Relaxed structures from a DFT study of Cr(CO)6 adsorbed on Ru(0001), with a full layer of H in fcc hollows

They can include metastable forms and reference structures, such as a clean host or a free molecule. Learned potentials proposed many of the starting structures, and made any amorphous part.

A slab (C6CrH16O6Ru64), relaxed in r2SCAN+rVV10 with the first 32 atoms held:
93
Lattice="10.788 0 0 -5.394 9.3427 0 0 0 28" pbc="T T F"
Ru 0 1.557 5
Ru 2.697 1.557 5
Ru 5.394 1.557 5
Ru 8.091 1.557 5
Ru -1.349 3.893 5
Ru 1.349 3.893 5
Ru 4.045 3.893 5
Ru 6.743 3.893 5
Ru -2.697 6.229 5
Ru 0 6.229 5
Ru 2.697 6.229 5
Ru 5.394 6.229 5
Ru -4.045 8.564 5
Ru -1.349 8.564 5
Ru 1.349 8.564 5
Ru 4.045 8.564 5
Ru 1.349 0.779 7.126
Ru 4.045 0.779 7.126
Ru 6.743 0.779 7.126
Ru 9.44 0.779 7.126
Ru 0 3.114 7.126
Ru 2.697 3.114 7.126
Ru 5.394 3.114 7.126
Ru 8.091 3.114 7.126
Ru -1.349 5.45 7.126
Ru 1.349 5.45 7.126
Ru 4.045 5.45 7.126
Ru 6.743 5.45 7.126
Ru -2.697 7.786 7.126
Ru 0 7.786 7.126
Ru 2.697 7.786 7.126
Ru 5.394 7.786 7.126
Ru 0.005 1.554 9.232
Ru 2.702 1.555 9.232
Ru 5.399 1.554 9.232
Ru 8.096 1.554 9.232
Ru -1.343 3.89 9.232
Ru 1.354 3.89 9.232
Ru 4.05 3.89 9.234
Ru 6.747 3.89 9.231
Ru -2.692 6.226 9.234
Ru 0.005 6.226 9.232
Ru 2.702 6.226 9.231
Ru 5.399 6.226 9.23
Ru -4.04 8.561 9.231
Ru -1.344 8.562 9.232
Ru 1.353 8.561 9.232
Ru 4.051 8.562 9.234
Ru 1.356 0.774 11.338
Ru 4.053 0.775 11.338
Ru 6.751 0.774 11.338
Ru 9.446 0.774 11.334
Ru 0.008 3.11 11.339
Ru 2.705 3.11 11.334
Ru 5.402 3.11 11.338
Ru 8.098 3.11 11.338
Ru -1.341 5.447 11.333
Ru 1.356 5.446 11.337
Ru 4.053 5.447 11.337
Ru 6.749 5.446 11.337
Ru -2.689 7.781 11.338
Ru 0.007 7.781 11.338
Ru 2.705 7.782 11.338
Ru 5.402 7.781 11.337
H -1.337 2.349 12.368
H 1.342 2.321 12.368
H 4.063 2.326 12.371
H 6.757 2.33 12.376
H 0.026 4.656 12.369
H 2.707 4.678 12.367
H 5.401 4.665 12.374
H 8.091 4.66 12.367
H -4.033 6.999 12.375
H -1.339 7.01 12.371
H 1.356 6.997 12.375
H 4.057 7.005 12.374
H -5.374 9.331 12.368
H -2.689 9.341 12.375
H 0.01 9.337 12.373
H 2.7 9.332 12.37
O 9.568 0.865 14.876
O 2.558 3.172 14.874
O -1.322 5.289 14.876
C -0.75 1.725 15.465
C 1.579 3.147 15.463
C -0.814 4.452 15.465
Cr 0.005 3.107 16.521
C 0.811 1.786 17.613
C -1.538 3.07 17.619
C 0.748 4.46 17.618
O 1.298 0.988 18.27
O 8.32 3.049 18.281
O 1.197 5.276 18.279

A slab (C6CrH16O6Ru64), relaxed in r2SCAN+rVV10 with the first 32 atoms held:
93
Lattice="10.788 0 0 -5.394 9.3427 0 0 0 28" pbc="T T F"
Ru 0 1.557 5
Ru 2.697 1.557 5
Ru 5.394 1.557 5
Ru 8.091 1.557 5
Ru -1.349 3.893 5
Ru 1.349 3.893 5
Ru 4.045 3.893 5
Ru 6.743 3.893 5
Ru -2.697 6.229 5
Ru 0 6.229 5
Ru 2.697 6.229 5
Ru 5.394 6.229 5
Ru -4.045 8.564 5
Ru -1.349 8.564 5
Ru 1.349 8.564 5
Ru 4.045 8.564 5
Ru 1.349 0.779 7.126
Ru 4.045 0.779 7.126
Ru 6.743 0.779 7.126
Ru 9.44 0.779 7.126
Ru 0 3.114 7.126
Ru 2.697 3.114 7.126
Ru 5.394 3.114 7.126
Ru 8.091 3.114 7.126
Ru -1.349 5.45 7.126
Ru 1.349 5.45 7.126
Ru 4.045 5.45 7.126
Ru 6.743 5.45 7.126
Ru -2.697 7.786 7.126
Ru 0 7.786 7.126
Ru 2.697 7.786 7.126
Ru 5.394 7.786 7.126
Ru 0.005 1.555 9.234
Ru 2.702 1.554 9.23
Ru 5.399 1.555 9.234
Ru 8.096 1.554 9.231
Ru -1.343 3.89 9.231
Ru 1.353 3.89 9.233
Ru 4.051 3.89 9.233
Ru 6.747 3.89 9.231
Ru -2.692 6.226 9.234
Ru 0.005 6.226 9.233
Ru 2.702 6.226 9.234
Ru 5.399 6.226 9.233
Ru -4.04 8.562 9.23
Ru -1.344 8.562 9.23
Ru 1.354 8.561 9.233
Ru 4.051 8.562 9.233
Ru 1.358 0.774 11.338
Ru 4.052 0.774 11.338
Ru 6.752 0.774 11.338
Ru 9.446 0.774 11.338
Ru 0.008 3.112 11.338
Ru 2.705 3.111 11.333
Ru 5.402 3.111 11.338
Ru 8.098 3.11 11.336
Ru -1.339 5.445 11.338
Ru 1.356 5.445 11.339
Ru 4.054 5.445 11.339
Ru 6.749 5.445 11.338
Ru -2.689 7.783 11.338
Ru 0.008 7.781 11.333
Ru 2.705 7.782 11.339
Ru 5.401 7.781 11.333
H 0.011 0.008 12.366
H 5.404 0.007 12.366
H -1.339 2.33 12.373
H 1.348 2.323 12.366
H 4.066 2.323 12.367
H 6.753 2.33 12.373
H -2.686 4.665 12.373
H 0.011 4.666 12.378
H 2.708 4.671 12.373
H 5.403 4.666 12.377
H -4.024 6.996 12.366
H -1.35 6.995 12.366
H 1.363 6.999 12.373
H 4.052 6.999 12.373
H -2.687 9.338 12.383
H 2.707 9.336 12.378
O 2.698 2.561 14.888
O -0.475 8.071 14.875
O 5.886 8.068 14.883
C 2.702 1.58 15.474
C -4.052 8.557 15.469
C -1.323 8.56 15.464
Cr 2.708 0.001 16.525
C 1.372 0.761 17.632
C 4.046 0.771 17.622
C -2.68 7.795 17.615
O 0.567 1.215 18.302
O 4.853 1.234 18.284
O -2.678 6.861 18.272

A slab (C6CrH16O6Ru64), relaxed in r2SCAN+rVV10 with the first 32 atoms held:
93
Lattice="10.788 0 0 -5.394 9.3427 0 0 0 28" pbc="T T F"
Ru 0 1.557 5
Ru 2.697 1.557 5
Ru 5.394 1.557 5
Ru 8.091 1.557 5
Ru -1.349 3.893 5
Ru 1.349 3.893 5
Ru 4.045 3.893 5
Ru 6.743 3.893 5
Ru -2.697 6.229 5
Ru 0 6.229 5
Ru 2.697 6.229 5
Ru 5.394 6.229 5
Ru -4.045 8.564 5
Ru -1.349 8.564 5
Ru 1.349 8.564 5
Ru 4.045 8.564 5
Ru 1.349 0.779 7.126
Ru 4.045 0.779 7.126
Ru 6.743 0.779 7.126
Ru 9.44 0.779 7.126
Ru 0 3.114 7.126
Ru 2.697 3.114 7.126
Ru 5.394 3.114 7.126
Ru 8.091 3.114 7.126
Ru -1.349 5.45 7.126
Ru 1.349 5.45 7.126
Ru 4.045 5.45 7.126
Ru 6.743 5.45 7.126
Ru -2.697 7.786 7.126
Ru 0 7.786 7.126
Ru 2.697 7.786 7.126
Ru 5.394 7.786 7.126
Ru 0.005 1.555 9.232
Ru 2.702 1.554 9.232
Ru 5.399 1.555 9.233
Ru 8.097 1.555 9.23
Ru -1.343 3.89 9.234
Ru 1.354 3.89 9.233
Ru 4.051 3.89 9.233
Ru 6.747 3.89 9.233
Ru -2.692 6.226 9.232
Ru 0.005 6.225 9.231
Ru 2.702 6.226 9.232
Ru 5.399 6.226 9.231
Ru -4.04 8.561 9.231
Ru -1.344 8.562 9.232
Ru 1.355 8.561 9.231
Ru 4.051 8.561 9.235
Ru 1.357 0.776 11.336
Ru 4.051 0.776 11.335
Ru 6.753 0.775 11.334
Ru 9.446 0.776 11.337
Ru 0.008 3.11 11.338
Ru 2.705 3.108 11.338
Ru 5.402 3.109 11.338
Ru 8.099 3.109 11.338
Ru -1.34 5.445 11.333
Ru 1.355 5.446 11.338
Ru 4.054 5.447 11.338
Ru 6.75 5.446 11.338
Ru -2.689 7.782 11.339
Ru 0.009 7.78 11.336
Ru 2.705 7.781 11.339
Ru 5.402 7.78 11.335
H 0.007 0.001 12.362
H -1.338 2.333 12.376
H 1.359 2.329 12.376
H 4.057 2.332 12.375
H 6.751 2.329 12.375
H 0.018 4.66 12.37
H 2.707 4.666 12.372
H 5.405 4.667 12.375
H 8.093 4.661 12.368
H -4.024 6.998 12.373
H -1.338 7.019 12.368
H 1.354 7.002 12.377
H 4.054 7.002 12.375
H -2.689 9.331 12.376
H 0.016 9.331 12.355
H 2.709 9.336 12.375
O 4.978 0.537 14.936
O -1.348 5.542 14.87
O -4.59 8.523 14.923
C -1.635 6.465 15.48
C -3.639 8.304 15.517
C -1.056 9.136 15.521
Cr -2.1 7.948 16.567
C -0.581 7.594 17.641
C 2.84 0.056 17.697
C -3.137 6.79 17.651
O 7.025 6.093 18.302
O 0.337 7.38 18.287
O 2.57 0.931 18.379

A slab (C6CrH16O6Ru64), relaxed in r2SCAN+rVV10 with the first 32 atoms held:
93
Lattice="10.788 0 0 -5.394 9.3427 0 0 0 28" pbc="T T F"
Ru 0 1.557 5
Ru 2.697 1.557 5
Ru 5.394 1.557 5
Ru 8.091 1.557 5
Ru -1.349 3.893 5
Ru 1.349 3.893 5
Ru 4.045 3.893 5
Ru 6.743 3.893 5
Ru -2.697 6.229 5
Ru 0 6.229 5
Ru 2.697 6.229 5
Ru 5.394 6.229 5
Ru -4.045 8.564 5
Ru -1.349 8.564 5
Ru 1.349 8.564 5
Ru 4.045 8.564 5
Ru 1.349 0.779 7.126
Ru 4.045 0.779 7.126
Ru 6.743 0.779 7.126
Ru 9.44 0.779 7.126
Ru 0 3.114 7.126
Ru 2.697 3.114 7.126
Ru 5.394 3.114 7.126
Ru 8.091 3.114 7.126
Ru -1.349 5.45 7.126
Ru 1.349 5.45 7.126
Ru 4.045 5.45 7.126
Ru 6.743 5.45 7.126
Ru -2.697 7.786 7.126
Ru 0 7.786 7.126
Ru 2.697 7.786 7.126
Ru 5.394 7.786 7.126
Ru 0.005 1.555 9.233
Ru 2.702 1.555 9.233
Ru 5.399 1.555 9.232
Ru 8.096 1.555 9.233
Ru -1.344 3.89 9.232
Ru 1.354 3.89 9.232
Ru 4.051 3.89 9.232
Ru 6.747 3.89 9.232
Ru -2.692 6.225 9.232
Ru 0.005 6.226 9.233
Ru 2.702 6.226 9.232
Ru 5.399 6.226 9.232
Ru -4.04 8.562 9.232
Ru -1.343 8.562 9.232
Ru 1.353 8.562 9.232
Ru 4.051 8.561 9.232
Ru 1.355 0.774 11.336
Ru 4.055 0.774 11.336
Ru 6.749 0.775 11.336
Ru 9.449 0.773 11.336
Ru 0.008 3.11 11.338
Ru 2.705 3.111 11.336
Ru 5.402 3.11 11.339
Ru 8.098 3.111 11.336
Ru -1.341 5.445 11.338
Ru 1.357 5.445 11.338
Ru 4.053 5.444 11.336
Ru 6.751 5.444 11.336
Ru -2.69 7.782 11.338
Ru 0.007 7.782 11.338
Ru 2.705 7.782 11.338
Ru 5.402 7.783 11.336
H -1.335 2.335 12.367
H 1.355 2.334 12.367
H 4.054 2.329 12.373
H 6.754 2.329 12.374
H -2.687 4.665 12.375
H 0.01 4.664 12.374
H 2.708 4.665 12.375
H 5.404 4.667 12.373
H -4.03 7.002 12.367
H -1.34 7.002 12.374
H 1.36 7.002 12.374
H 4.05 7.002 12.367
H -5.383 9.336 12.379
H -2.685 9.332 12.367
H 0.011 9.337 12.375
H 2.704 9.332 12.367
O 2.229 1.258 14.916
O 8.619 1.257 14.909
O 5.422 6.788 14.914
C 1.388 0.771 15.517
C 9.458 0.771 15.513
C 5.422 7.759 15.516
Cr -5.366 9.329 16.579
C 0.026 1.531 17.676
C -4.03 8.558 17.678
C 4.083 8.559 17.675
O 0.025 2.462 18.337
O -3.224 8.093 18.341
O 3.275 8.095 18.336

A slab (C6CrH16O6Ru64), relaxed in rev-vdW-DF2 with the first 32 atoms held:
93
Lattice="10.8452 0 0 -5.4226 9.3922 0 0 0 28.1484" pbc="T T F"
Ru 0 1.565 5.027
Ru 2.711 1.565 5.027
Ru 5.423 1.565 5.027
Ru 8.134 1.565 5.027
Ru -1.356 3.914 5.027
Ru 1.356 3.914 5.027
Ru 4.066 3.914 5.027
Ru 6.779 3.914 5.027
Ru -2.711 6.262 5.027
Ru 0 6.262 5.027
Ru 2.711 6.262 5.027
Ru 5.423 6.262 5.027
Ru -4.066 8.609 5.027
Ru -1.356 8.609 5.027
Ru 1.356 8.609 5.027
Ru 4.066 8.609 5.027
Ru 1.356 0.783 7.164
Ru 4.066 0.783 7.164
Ru 6.779 0.783 7.164
Ru 9.49 0.783 7.164
Ru 0 3.131 7.164
Ru 2.711 3.131 7.164
Ru 5.423 3.131 7.164
Ru 8.134 3.131 7.164
Ru -1.356 5.479 7.164
Ru 1.356 5.479 7.164
Ru 4.066 5.479 7.164
Ru 6.779 5.479 7.164
Ru -2.711 7.827 7.164
Ru 0 7.827 7.164
Ru 2.711 7.827 7.164
Ru 5.423 7.827 7.164
Ru 0.005 1.562 9.28
Ru 2.716 1.563 9.28
Ru 5.428 1.563 9.281
Ru 8.139 1.563 9.28
Ru -1.351 3.911 9.28
Ru 1.361 3.911 9.28
Ru 4.072 3.911 9.282
Ru 6.783 3.911 9.28
Ru -2.706 6.259 9.282
Ru 0.005 6.259 9.28
Ru 2.717 6.259 9.28
Ru 5.428 6.259 9.279
Ru -4.062 8.607 9.28
Ru -1.351 8.607 9.281
Ru 1.361 8.607 9.281
Ru 4.072 8.607 9.282
Ru 1.362 0.778 11.396
Ru 4.074 0.78 11.397
Ru 6.786 0.779 11.396
Ru 9.496 0.779 11.392
Ru 0.007 3.127 11.396
Ru 2.719 3.127 11.393
Ru 5.429 3.127 11.397
Ru 8.14 3.127 11.396
Ru -1.348 5.476 11.392
Ru 1.363 5.475 11.396
Ru 4.074 5.476 11.396
Ru 6.784 5.475 11.396
Ru -2.704 7.823 11.397
Ru 0.006 7.822 11.396
Ru 2.718 7.823 11.397
Ru 5.43 7.823 11.396
H 1.353 2.338 12.438
H 4.08 2.341 12.44
H 6.791 2.343 12.443
H -1.345 2.356 12.438
H 0.019 4.684 12.439
H 2.72 4.698 12.437
H 5.43 4.69 12.442
H 8.137 4.687 12.436
H -4.056 7.037 12.442
H -1.347 7.043 12.44
H 1.363 7.036 12.442
H 4.077 7.041 12.442
H -5.407 9.384 12.437
H -2.704 9.39 12.442
H 0.009 9.387 12.44
H 2.716 9.384 12.439
O 9.635 0.839 15.036
O 2.501 3.226 15.062
O -1.409 5.247 15.054
C -0.765 1.702 15.654
C 1.526 3.175 15.672
C -0.89 4.423 15.667
Cr -0.049 3.093 16.733
C 0.783 1.783 17.829
C -1.602 3.01 17.823
C 0.657 4.462 17.845
O 1.286 0.99 18.492
O 8.302 2.957 18.482
O 1.086 5.29 18.518

A slab (C6CrH16O6Ru64), relaxed in vdW-DF2 with the first 32 atoms held:
93
Lattice="11.1785 0 0 -5.5893 9.6809 0 0 0 29.0136" pbc="T T F"
Ru 0 1.613 5.181
Ru 2.795 1.613 5.181
Ru 5.589 1.613 5.181
Ru 8.384 1.613 5.181
Ru -1.398 4.034 5.181
Ru 1.398 4.034 5.181
Ru 4.191 4.034 5.181
Ru 6.987 4.034 5.181
Ru -2.795 6.455 5.181
Ru 0 6.455 5.181
Ru 2.795 6.455 5.181
Ru 5.589 6.455 5.181
Ru -4.191 8.874 5.181
Ru -1.398 8.874 5.181
Ru 1.398 8.874 5.181
Ru 4.191 8.874 5.181
Ru 1.398 0.807 7.384
Ru 4.191 0.807 7.384
Ru 6.987 0.807 7.384
Ru 9.782 0.807 7.384
Ru 0 3.227 7.384
Ru 2.795 3.227 7.384
Ru 5.589 3.227 7.384
Ru 8.384 3.227 7.384
Ru -1.398 5.647 7.384
Ru 1.398 5.647 7.384
Ru 4.191 5.647 7.384
Ru 6.987 5.647 7.384
Ru -2.795 8.068 7.384
Ru 0 8.068 7.384
Ru 2.795 8.068 7.384
Ru 5.589 8.068 7.384
Ru 0.006 1.61 9.565
Ru 2.8 1.611 9.565
Ru 5.595 1.611 9.567
Ru 8.39 1.61 9.565
Ru -1.392 4.031 9.565
Ru 1.403 4.031 9.565
Ru 4.198 4.031 9.568
Ru 6.992 4.031 9.566
Ru -2.789 6.451 9.568
Ru 0.005 6.451 9.565
Ru 2.8 6.452 9.566
Ru 5.595 6.451 9.563
Ru -4.186 8.871 9.566
Ru -1.392 8.872 9.567
Ru 1.403 8.871 9.567
Ru 4.197 8.871 9.568
Ru 1.405 0.803 11.747
Ru 4.197 0.805 11.748
Ru 6.995 0.804 11.748
Ru 9.786 0.804 11.742
Ru 0.007 3.224 11.748
Ru 2.802 3.222 11.742
Ru 5.596 3.223 11.748
Ru 8.39 3.223 11.747
Ru -1.389 5.645 11.742
Ru 1.403 5.645 11.746
Ru 4.2 5.645 11.746
Ru 6.991 5.644 11.747
Ru -2.788 8.063 11.748
Ru 0.006 8.062 11.748
Ru 2.801 8.064 11.748
Ru 5.597 8.062 11.747
H -1.388 2.431 12.768
H 1.392 2.413 12.77
H 4.202 2.416 12.77
H 6.996 2.417 12.772
H 0.016 4.829 12.77
H 2.801 4.846 12.758
H 5.593 4.836 12.771
H 8.383 4.832 12.76
H -4.183 7.256 12.771
H -1.392 7.261 12.769
H 1.403 7.254 12.772
H 4.199 7.26 12.771
H -5.575 9.674 12.761
H -2.79 9.679 12.772
H 0.006 9.677 12.768
H 2.798 9.675 12.77
O 10.279 0.879 15.427
O 2.564 3.715 15.428
O -1.629 5.293 15.425
C -0.553 1.787 16.045
C 1.606 3.562 16.047
C -1.013 4.543 16.045
Cr 0.013 3.298 17.15
C 1.029 2.069 18.281
C -1.56 3.024 18.278
C 0.559 4.793 18.285
O 1.627 1.344 18.945
O 8.692 2.859 18.941
O 0.876 5.674 18.954
